Relaxed structures from a DFT study of one In atom on free-standing monolayer h-BN with a divacancy

They can include metastable forms and reference structures, such as a clean host or a free molecule. Learned potentials proposed many of the starting structures, and made any amorphous part.

A slab (B35InN35, net moment 1 μB), relaxed in r2SCAN+rVV10:
71
Lattice="14.9964 0 0 -7.4982 12.9873 0 0 0 14" pbc="T T F"
N 1.877 6.133 6.129
B 3.125 6.853 6.135
N 0.624 8.297 6.141
N 3.125 8.294 6.127
B 1.875 9.02 6.149
N 3.118 3.951 6.242
B 1.873 4.692 6.2
B 4.371 4.682 6.228
N -0.628 6.135 6.217
N 4.377 6.13 6.18
B 0.623 6.852 6.151
B 5.628 6.859 6.227
N -1.875 8.296 6.232
N 5.634 8.31 6.24
B -0.623 9.017 6.197
B 4.37 9.018 6.197
N -0.625 10.461 6.231
N 1.87 10.462 6.213
B 0.626 11.185 6.248
B 6.877 0.361 6.322
N 4.367 1.796 6.332
N 6.873 1.803 6.343
B 3.111 2.507 6.335
B 5.625 2.523 6.314
N 0.63 3.988 6.289
N 5.623 3.965 6.282
B -0.631 4.693 6.327
B 6.876 4.687 6.31
N -3.126 6.134 6.316
N 6.875 6.134 6.282
N 9.373 6.132 6.344
B 10.623 6.85 6.324
B -1.876 6.851 6.252
B 8.125 6.853 6.315
N -4.373 8.298 6.32
N 8.126 8.306 6.331
B -3.119 9.011 6.292
B 6.882 9.038 6.333
N 4.359 10.446 6.285
N -3.117 10.457 6.323
B -1.866 11.181 6.291
B 3.118 11.186 6.323
N -1.875 12.624 6.319
N 0.622 12.627 6.312
B 4.382 0.359 6.362
B 9.374 0.359 6.418
B 8.131 2.522 6.399
N 8.123 3.967 6.378
B 9.378 4.683 6.399
B 11.873 4.688 6.42
B 9.377 9.011 6.363
N -5.611 10.467 6.436
B -4.351 11.169 6.403
N -4.373 12.611 6.436
B 1.901 0.33 6.525
N 1.845 1.767 6.464
N 9.377 1.802 6.482
N -1.878 3.98 6.475
N 10.625 3.964 6.484
N 6.89 10.505 6.462
B 8.162 11.174 6.525
N 3.112 12.622 6.471
B 10.641 2.514 6.587
B 0.605 2.576 6.587
B 5.569 11.174 6.583
B 11.861 0.329 6.781
N 11.881 1.797 6.792
B 13.143 2.549 6.783
N -0.579 1.97 7.016
N 5.501 12.501 7.014
In 14.789 0.118 7.873
